Relaxed point defects in Dy3GaO6 (Cmc21)

Each is one defect in a periodic cell, named by the atoms that it adds and removes. Nearby atoms may have rearranged, and its site needn't be the most stable one. Unless it was free, the lattice is the bulk crystal's, which may come from another functional.

Ca in place of one Dy atom (CaDy23Ga8O48, charge +1), loosely relaxed in r2SCAN:
80
Lattice="-8.8267 0 5.3986 -8.8267 0 -5.3986 0 -11.0622 0" pbc="T T T"
Ga -8.845 -3.405 -4.992
O -8.914 -5.082 -4.168
O -8.966 -8.039 -4.057
O -10.228 -2.603 -4.03
O -7.429 -2.631 -4.044
O -10.255 -10.9 -3.933
O -7.408 -10.889 -3.935
Dy -13.134 -6.737 -2.747
Dy -8.827 -1.122 -2.712
Dy -11.517 -9.903 -2.458
Dy -10.52 -4.367 -2.514
Dy -7.183 -4.353 -2.511
Dy -6.121 -9.905 -2.449
Ga -8.851 -7.688 -2.271
Ga -13.203 -2.091 -2.326
Ga -4.417 -2.13 -2.267
O -8.831 -5.968 -1.524
O -13.215 -0.4 -1.523
O -4.421 -0.429 -1.499
O -4.395 -8.672 -1.406
O -13.253 -8.646 -1.397
O -8.781 -3.176 -1.432
O -14.56 -2.914 -1.356
O -5.833 -2.936 -1.353
O -11.763 -2.834 -1.371
O -10.259 -8.433 -1.293
O -7.437 -8.446 -1.307
O -5.843 -5.698 -1.339
O -3.039 -2.951 -1.308
O -11.842 -5.672 -1.248
O -3.02 -5.727 -1.221
O -10.216 -0.152 -1.231
O -7.413 -0.19 -1.228
O -14.727 -5.438 -0.462
Dy -8.805 -9.926 -0.006
Dy -4.422 -4.409 -0.02
Dy -12.954 -4.194 0.006
Dy -10.526 -6.705 0.232
Dy -7.114 -6.694 0.247
Dy -1.687 -6.699 0.233
Dy -14.949 -1.162 0.24
Dy -6.136 -1.183 0.237
Dy -2.716 -1.17 0.243
Dy -11.517 -1.079 0.243
Ca -16.109 -6.975 0.303
Ga -4.426 -8.952 0.405
Ga -13.239 -8.918 0.425
Ga -8.833 -3.413 0.398
O -14.696 -5.271 1.061
O -13.22 -10.634 1.18
O -4.41 -10.649 1.183
O -8.821 -5.112 1.167
O -8.815 -7.896 1.258
O -10.256 -2.639 1.33
O -4.419 -2.408 1.265
O -13.209 -2.346 1.308
O -5.811 -8.154 1.359
O -11.818 -8.148 1.381
O -3.052 -8.128 1.387
O -3.014 -5.372 1.449
O -7.437 -2.66 1.407
O -10.222 -10.865 1.476
O -7.407 -10.907 1.464
O -14.583 -8.161 1.472
O -11.831 -5.362 1.492
O -5.824 -5.412 1.656
Dy -13.182 -6.738 2.699
Dy -8.834 -1.129 2.677
Dy -11.53 -9.909 2.948
Dy -6.127 -9.912 2.934
Dy -10.528 -4.385 2.962
Dy -7.141 -4.295 3.004
Ga -8.847 -7.657 3.085
O -8.861 -5.941 3.836
O -7.47 -8.506 4.003
O -8.837 -3.131 3.987
O -10.237 -8.445 4.066
O -10.251 -0.203 4.159
O -7.409 -0.22 4.158
Dy -8.85 -9.971 5.372

Ca in place of one Dy atom (CaDy23Ga8O48, atomic moments summing to 0.9 μB), relaxed in r2SCAN:
80
Lattice="-8.8267 0 5.3986 -8.8267 0 -5.3986 0 -11.0622 0" pbc="T T T"
Ga -8.853 -3.381 -4.991
O -8.911 -5.058 -4.176
O -8.883 -7.963 -4.094
O -10.237 -2.578 -4.026
O -7.437 -2.614 -4.037
O -10.243 -10.869 -3.93
O -7.404 -10.88 -3.93
Dy -13.198 -6.682 -2.696
Dy -8.826 -1.116 -2.716
Dy -11.524 -9.886 -2.452
Dy -6.108 -9.892 -2.452
Dy -10.528 -4.354 -2.486
Dy -7.165 -4.363 -2.495
Ga -8.816 -7.667 -2.295
Ga -13.24 -2.116 -2.303
Ga -4.421 -2.134 -2.288
O -8.807 -5.957 -1.525
O -13.232 -0.414 -1.524
O -4.418 -0.428 -1.517
O -13.238 -8.664 -1.399
O -4.395 -8.672 -1.402
O -8.815 -3.143 -1.422
O -10.219 -8.438 -1.317
O -7.422 -8.447 -1.315
O -5.834 -5.707 -1.284
O -14.626 -2.903 -1.33
O -11.828 -2.887 -1.344
O -5.829 -2.925 -1.346
O -3.03 -2.922 -1.317
O -11.795 -5.695 -1.238
O -3.012 -5.709 -1.225
O -10.232 -0.166 -1.23
O -7.417 -0.181 -1.228
O -14.607 -5.658 -1.149
Dy -8.816 -9.924 -0.01
Dy -4.417 -4.399 -0.018
Dy -13.138 -4.337 -0.018
Ca -15.989 -6.823 0.234
Dy -10.506 -6.696 0.235
Dy -7.115 -6.697 0.24
Dy -1.68 -6.677 0.247
Dy -14.941 -1.163 0.242
Dy -6.126 -1.173 0.235
Dy -11.527 -1.137 0.243
Dy -2.717 -1.146 0.243
Ga -13.23 -8.929 0.423
Ga -4.402 -8.924 0.415
Ga -8.825 -3.399 0.402
O -13.207 -10.651 1.174
O -4.399 -10.634 1.176
O -8.817 -5.104 1.161
O -8.81 -7.908 1.273
O -13.224 -2.385 1.289
O -4.419 -2.39 1.278
O -14.584 -8.178 1.446
O -11.809 -8.15 1.369
O -5.8 -8.14 1.37
O -3.023 -8.122 1.393
O -14.614 -5.307 1.395
O -10.228 -2.618 1.358
O -7.429 -2.627 1.382
O -10.224 -10.878 1.472
O -7.403 -10.891 1.466
O -11.811 -5.36 1.469
O -5.833 -5.366 1.531
O -3.021 -5.348 1.467
Dy -13.211 -6.698 2.674
Dy -8.822 -1.127 2.688
Dy -11.524 -9.895 2.942
Dy -6.12 -9.899 2.94
Dy -10.535 -4.37 2.948
Dy -7.144 -4.348 2.978
Ga -8.842 -7.649 3.1
O -8.873 -5.927 3.833
O -7.465 -8.496 4.01
O -8.837 -3.126 3.987
O -10.239 -8.431 4.072
O -10.24 -0.177 4.167
O -7.405 -0.198 4.168
Dy -8.822 -9.923 5.379

Ca in place of one Dy atom (CaDy23Ga8O48, charge +2, atomic moments summing to 0.9 μB), loosely relaxed in r2SCAN:
80
Lattice="-8.8267 0 5.3986 -8.8267 0 -5.3986 0 -11.0622 0" pbc="T T T"
Ga -8.841 -3.418 -5.001
O -8.906 -5.091 -4.171
O -8.962 -8.049 -4.059
O -7.416 -2.659 -4.047
O -10.218 -2.614 -4.029
O -10.259 -10.911 -3.93
O -7.409 -10.9 -3.932
Dy -8.854 -1.138 -2.705
Dy -11.524 -9.902 -2.457
Dy -10.527 -4.38 -2.518
Dy -7.201 -4.357 -2.471
Dy -6.117 -9.9 -2.443
Ga -8.853 -7.69 -2.27
Ga -13.202 -2.105 -2.323
Ga -4.425 -2.131 -2.262
O -8.841 -5.967 -1.524
O -13.229 -0.418 -1.512
O -4.429 -0.429 -1.496
O -4.393 -8.686 -1.399
O -13.262 -8.647 -1.397
O -8.794 -3.171 -1.432
O -14.567 -2.94 -1.356
O -11.755 -2.835 -1.372
O -7.438 -8.451 -1.311
O -10.262 -8.435 -1.295
O -5.841 -5.71 -1.349
O -3.048 -2.954 -1.305
O -5.841 -2.941 -1.348
O -11.861 -5.681 -1.246
O -3.013 -5.728 -1.209
O -10.215 -0.151 -1.231
O -7.413 -0.193 -1.237
O -14.739 -5.385 -0.425
Dy -8.811 -9.918 -0.001
Dy -4.428 -4.413 -0.017
Dy -12.906 -4.173 0.018
Dy -10.529 -6.714 0.234
Dy -7.113 -6.71 0.246
Dy -1.685 -6.709 0.234
Dy -14.942 -1.174 0.239
Dy -6.126 -1.192 0.236
Dy -2.72 -1.185 0.241
Dy -11.524 -1.073 0.245
Ca -16.135 -6.975 0.286
Ga -4.424 -8.975 0.411
Ga -13.237 -8.912 0.423
Ga -8.854 -3.409 0.397
O -14.71 -5.273 1.042
O -4.411 -10.668 1.194
O -13.237 -10.624 1.185
O -8.826 -5.105 1.168
O -8.817 -7.899 1.255
O -10.275 -2.642 1.331
O -4.424 -2.42 1.271
O -13.214 -2.34 1.311
O -11.819 -8.154 1.387
O -5.81 -8.168 1.356
O -3.045 -8.143 1.38
O -3.011 -5.384 1.446
O -7.452 -2.653 1.4
O -10.225 -10.868 1.475
O -7.409 -10.917 1.462
O -14.586 -8.134 1.466
O -11.842 -5.372 1.502
O -5.823 -5.424 1.651
Dy -4.302 -6.754 2.631
Dy -13.15 -6.765 2.744
Dy -8.846 -1.129 2.679
Dy -6.128 -9.909 2.932
Dy -7.171 -4.294 2.944
Dy -11.53 -9.914 2.95
Dy -10.538 -4.384 2.969
Ga -8.847 -7.66 3.08
O -8.845 -5.941 3.83
O -7.474 -8.512 4.005
O -8.839 -3.132 3.981
O -10.239 -8.444 4.064
O -10.256 -0.207 4.164
O -7.41 -0.226 4.164
Dy -8.868 -9.975 5.367
